Relaxed point defects in Cs2BaSiO4 (C2/m)

Each is one defect in a periodic cell, named by the atoms that it adds and removes. Nearby atoms may have rearranged, and its site needn't be the most stable one. Unless it was free, the lattice is the bulk crystal's, which may come from another functional.

One interstitial O atom (Ba2Cs4O9Si2), relaxed in r2SCAN with the lattice free:
17
Lattice="-0.2741 -0.0485 8.4994 -4.2617 -5.0122 8.4845 8.629 0.0106 -16.9119" pbc="T T T"
O 5.991 -0.086 -7.811
Si 6.409 -0.17 -6.273
O 4.011 -4.946 -5.999
O 5.841 -1.464 -5.47
Ba 4.123 -2.927 -4.187
O 2.479 -1.319 -2.846
Cs 1.311 -4.964 -2.121
Cs 3.985 -2.894 0.11
O 1.802 -2.605 2.508
O 1.409 -3.902 3.131
Ba -0.119 -1.934 4.26
O -1.755 -3.609 5.403
Si -2.363 -4.896 6.251
O -2.029 -4.764 7.83
Cs -0.237 -2.055 8.404
Cs -1.649 -4.91 10.637
O -4.282 -4.952 14.473
